Relaxed structures from a DFT study of the aqueous equilibrium [TaO(OH)3(H2O)2] + C4H4O4 ⇌ [Ta(C4H2O4)(OH)3(H2O)] + 2 H2O; ligand, in any protonation state: maleate

They can include metastable forms and fragments. Learned potentials proposed many of the starting structures.

A dissolved species (4 C, 9 H, 9 O and 1 Ta atoms, singlet), relaxed in B3LYP-D4 in a continuum of water:
23
pbc="F F F"
Ta -2.11 0.226 1.173
O 0.92 -0.979 -0.369
C 0.672 0.251 -0.454
O -0.354 0.79 0.081
C 1.563 1.194 -1.187
C 2.714 0.954 -1.844
C 3.495 -0.303 -2.073
O 3.075 -1.453 -1.587
O 4.535 -0.246 -2.721
H 1.204 2.225 -1.172
H 3.201 1.813 -2.312
O -2.614 -0.447 -0.571
O -3.018 1.913 1.06
O -0.986 0.759 2.661
O -3.435 -0.717 2.185
O -0.992 -1.758 1.292
H -3.652 2.122 0.355
H 2.2 -1.352 -1.074
H -0.028 0.898 2.666
H -2.078 -0.561 -1.369
H -0.648 -1.969 2.175
H -0.199 -1.694 0.691
H -3.465 -1.663 2.394

A dissolved species (4 C, 7 H, 8 O and 1 Ta atoms, singlet), relaxed in B3LYP-D4 in a continuum of water:
20
pbc="F F F"
Ta 1.264 0.507 -0.502
O 0.597 -1.3 0.169
C -0.322 -1.954 0.818
O -0.143 -3.111 1.199
C -1.649 -1.316 1.088
C -1.94 -0.052 1.442
C -1.024 1.105 1.67
O 0.096 1.182 1.004
O -1.351 1.971 2.48
H -2.468 -2.041 1.091
H -2.976 0.173 1.707
O 1.339 2.229 -1.326
O 2.837 0.641 0.563
O 2.016 -0.465 -1.972
O -0.716 0.449 -1.64
H 0.673 2.769 -1.777
H 3.704 0.25 0.371
H 1.954 -1.412 -2.169
H -1.206 -0.39 -1.657
H -0.684 0.765 -2.559

A dissolved species (4 C, 9 H, 9 O and 1 Ta atoms, singlet), relaxed in B3LYP-D4 in a continuum of water:
23
pbc="F F F"
Ta 0.779 1.222 0.817
O -2.502 -0.697 1.509
C -1.918 -1.504 0.74
O -0.934 -2.233 1.056
C -2.419 -1.641 -0.678
C -1.849 -1.061 -1.75
C -0.667 -0.18 -1.645
O -0.536 0.465 -0.514
O 0.155 -0.057 -2.565
H -3.27 -2.316 -0.82
H -2.199 -1.279 -2.762
O 1.346 -0.926 0.929
O 0.361 3.048 0.489
O 2.431 1.5 1.728
O 1.99 1.139 -1.03
O -0.413 0.876 2.238
H 1.928 -1.279 0.236
H 0.537 -1.522 0.972
H 0.797 3.674 -0.11
H 3.198 0.916 1.832
H 1.51 0.707 -1.791
H 2.91 0.826 -1.017
H -1.236 0.321 2.138

A dissolved species (4 C, 9 H, 9 O and 1 Ta atoms, singlet), relaxed in B3LYP-D4 in a continuum of water:
23
pbc="F F F"
Ta -1.703 -0.019 1.696
O 0.108 -0.576 -1.323
C 0.514 0.361 -0.594
O -0.021 0.656 0.531
C 1.666 1.228 -0.978
C 2.432 1.198 -2.086
C 2.409 0.312 -3.293
O 1.513 -0.647 -3.402
O 3.238 0.493 -4.18
H 1.899 1.992 -0.233
H 3.229 1.942 -2.155
O -2.277 -0.747 -0.001
O -2.613 1.663 1.642
O -0.468 0.421 3.129
O -2.977 -0.964 2.775
O -0.503 -1.964 1.697
H -3.256 1.902 0.955
H 0.895 -0.683 -2.587
H 0.492 0.534 3.065
H -1.623 -0.878 -0.719
H 0.316 -1.98 2.219
H -0.284 -2.34 0.828
H -2.987 -1.903 3.013

A dissolved species with 12 outer waters (4 C, 33 H, 21 O and 1 Ta atoms, singlet), relaxed in B3LYP-D4 in a continuum of water:
59
pbc="F F F"
Ta -1.447 1.111 0.575
O 0.261 1.669 -2.502
C 0.44 2.53 -1.605
O -0.145 2.495 -0.47
C 1.375 3.679 -1.783
C 2.177 3.982 -2.823
C 2.403 3.304 -4.137
O 1.742 2.208 -4.445
O 3.214 3.785 -4.924
H 1.402 4.35 -0.922
H 2.792 4.88 -2.727
O -1.954 0.646 -1.267
O -2.91 2.281 0.877
O -0.309 1.694 2.017
O -2.217 -0.441 1.433
O 0.246 -0.328 0.144
H -3.82 2.142 0.481
H 1.104 1.926 -3.693
H 0.655 1.96 1.974
H -1.302 0.808 -1.978
H 1.157 0.032 -0.045
H 0.041 -0.991 -0.572
H -1.622 -1.079 1.901
O -2.884 -2.565 -0.323
H -2.13 -2.44 -0.94
H -2.787 -1.807 0.294
O -1.414 -4.355 1.144
H -1.905 -5.069 1.578
H -2.078 -3.818 0.64
O -5.303 1.678 -0.133
H -5.693 2.33 -0.736
H -5.083 0.897 -0.702
O -4.409 -0.393 -1.712
H -3.499 -0.005 -1.661
H -4.287 -1.262 -1.287
O 2.766 0.575 4.118
H 1.825 0.267 4.183
H 3.277 -0.221 3.908
O 2.719 0.587 -0.285
H 3.372 -0.143 -0.138
H 2.916 0.951 -1.162
O 0.659 -4.502 -0.657
H -0.033 -4.578 0.043
H 1.485 -4.339 -0.176
O -0.251 -2.159 2.345
H -0.609 -3.015 2.013
H 0.209 -1.75 1.587
O 0.088 -0.047 4.17
H -0.155 0.603 3.472
H -0.044 -0.907 3.722
O -0.415 -2.211 -1.636
H -0.227 -2.06 -2.575
H 0.056 -3.048 -1.385
O 4.466 -1.445 0.201
H 4.419 -1.716 1.132
H 4.239 -2.248 -0.296
O 2.306 2.22 1.93
H 2.545 1.704 1.128
H 2.578 1.65 2.688

A dissolved species with 12 outer waters (4 C, 33 H, 21 O and 1 Ta atoms, singlet), relaxed in B3LYP-D4 in a continuum of water:
59
pbc="F F F"
Ta -1.768 0.923 0.467
O -0.465 1.426 -2.862
C 0.184 1.933 -1.911
O -0.209 1.903 -0.698
C 1.49 2.621 -2.127
C 2.228 2.734 -3.249
C 2.002 2.232 -4.638
O 0.902 1.59 -4.95
O 2.864 2.431 -5.495
H 1.893 3.075 -1.22
H 3.174 3.274 -3.165
O -2.308 0.239 -1.288
O -2.874 2.5 0.477
O -0.621 1.53 1.922
O -2.909 -0.22 1.462
O -0.316 -0.739 0.343
H -3.544 2.694 -0.197
H 0.276 1.493 -4.14
H 0.363 1.556 1.907
H -1.783 0.523 -2.07
H 0.263 -0.935 1.132
H 0.29 -0.802 -0.474
H -2.811 -1.167 1.806
O -1.444 0.788 4.472
H -1.115 1.096 3.594
H -2.422 0.823 4.372
O 3.4 0.292 -0.477
H 4.155 -0.239 -0.181
H 2.995 0.64 0.353
O -4.149 0.858 3.727
H -3.837 0.486 2.871
H -4.724 0.174 4.101
O 1.23 -1.358 2.435
H 0.592 -1.579 3.165
H 1.767 -2.152 2.29
O -2.615 -2.635 2.402
H -1.922 -2.47 3.083
H -2.158 -3.074 1.651
O 2.12 1.146 1.852
H 2.68 1.586 2.509
H 1.935 0.246 2.214
O 5.307 3.735 -5.083
H 4.453 3.259 -5.184
H 5.92 3.067 -4.742
O 1.302 -1.046 -1.648
H 2.134 -0.664 -1.278
H 1.387 -2.027 -1.611
O -0.723 -1.783 4.236
H -1.013 -0.842 4.416
H -0.556 -2.187 5.101
O -1.315 -3.323 -0.016
H -2.053 -3.134 -0.646
H -0.955 -2.424 0.148
O 1.016 -3.806 -1.486
H 0.182 -3.762 -0.96
H 1.634 -4.311 -0.935
O -3.304 -2.306 -1.636
H -3.257 -2.509 -2.582
H -2.968 -1.378 -1.556

A dissolved species with 12 outer waters (4 C, 31 H, 20 O and 1 Ta atoms, singlet), relaxed in B3LYP-D4 in a continuum of water:
56
pbc="F F F"
Ta 0.814 0.956 0.212
O 0.958 -1.065 0.68
C 0.584 -2.032 1.432
O 1.155 -3.141 1.391
C -0.568 -1.881 2.368
C -0.964 -0.813 3.082
C -0.385 0.561 3.17
O 0.335 1.046 2.213
O -0.625 1.219 4.194
H -1.095 -2.823 2.542
H -1.79 -0.96 3.782
O 0.299 2.722 -0.072
O 2.672 1.197 0.533
O 0.957 0.405 -1.649
O -1.326 0.379 0.04
H -0.469 3.39 -0.11
H 3.356 0.534 0.218
H 0.951 -0.554 -1.913
H -1.469 -0.521 -0.362
H -1.918 1.009 -0.457
O -0.3 3.933 3.856
H -0.305 4.344 4.734
H -0.35 2.961 4.026
O -2.522 -1.059 -3.64
H -2.256 -1.693 -4.323
H -2.26 -1.477 -2.787
O -1.566 -1.986 -1.206
H -0.654 -2.215 -1.509
H -1.902 -2.765 -0.737
O 0.949 -2.218 -2.25
H 1.726 -2.593 -1.763
H 1.038 -2.498 -3.173
O -2.501 4.613 2.381
H -1.727 4.357 2.944
H -3.218 4.02 2.654
O 3.462 0.787 -2.843
H 3.421 0.341 -3.702
H 2.543 0.746 -2.492
O -1.724 4.294 -0.217
H -2.065 4.392 0.708
H -2.296 3.62 -0.649
O -1.086 1.297 -3.399
H -1.541 0.443 -3.589
H -0.335 1.046 -2.816
O 4.356 -0.551 -0.572
H 3.916 -1.432 -0.566
H 4.166 -0.181 -1.464
O 2.99 -3.011 -0.633
H 3.47 -3.843 -0.758
H 2.41 -3.141 0.159
O -2.776 2.074 -1.452
H -3.682 1.816 -1.676
H -2.22 1.872 -2.256
O 0.468 -5.334 2.968
H 0.681 -4.557 2.404
H 0.215 -6.028 2.342

A dissolved species with 12 outer waters (4 C, 31 H, 20 O and 1 Ta atoms, singlet), relaxed in B3LYP-D4 in a continuum of water:
56
pbc="F F F"
Ta 2.303 -1.688 0.522
O 1.339 -3.458 0.791
C 0.268 -4.034 1.257
O 0.283 -5.197 1.657
C -1.039 -3.302 1.275
C -1.331 -2.009 1.504
C -0.429 -0.858 1.777
O 0.852 -1.029 1.855
O -0.945 0.26 1.942
H -1.884 -3.982 1.139
H -2.387 -1.729 1.514
O 2.784 0.083 -0.053
O 3.508 -1.754 1.994
O 3.367 -2.679 -0.771
O 0.708 -1.375 -0.861
H 2.328 0.566 -0.783
H 3.485 -1.429 2.906
H 4.047 -2.227 -1.297
H 0.185 -2.124 -1.314
H 0.753 -0.574 -1.456
O -0.357 4.304 0.182
H 0.186 5.105 0.152
H 0.035 3.724 0.887
O -2.764 1.302 0.105
H -2.942 2.191 0.504
H -2.197 0.848 0.765
O -1.605 3.591 3.692
H -0.778 3.264 3.269
H -1.878 2.877 4.288
O -3.5 -0.33 -1.995
H -4.236 0.084 -2.47
H -3.291 0.29 -1.258
O -2.935 3.821 1.22
H -2.132 4.158 0.766
H -2.622 3.711 2.146
O 0.47 2.604 2.126
H 0.04 1.722 2.018
H 1.44 2.42 2.152
O -0.979 2.439 -1.741
H -0.695 3.189 -1.169
H -1.615 1.951 -1.168
O 1.131 0.893 -2.096
H 0.343 1.508 -1.992
H 1.403 0.937 -3.025
O -1.457 -1.079 -3.679
H -0.743 -0.431 -3.573
H -2.175 -0.76 -3.076
O 1.952 -4.299 -2.629
H 2.468 -3.749 -1.998
H 2.386 -4.169 -3.486
O -0.534 -3.198 -2.169
H 0.278 -3.633 -2.522
H -0.858 -2.572 -2.86
O 3.14 1.918 2.031
H 3.729 2.625 1.728
H 3.095 1.283 1.28
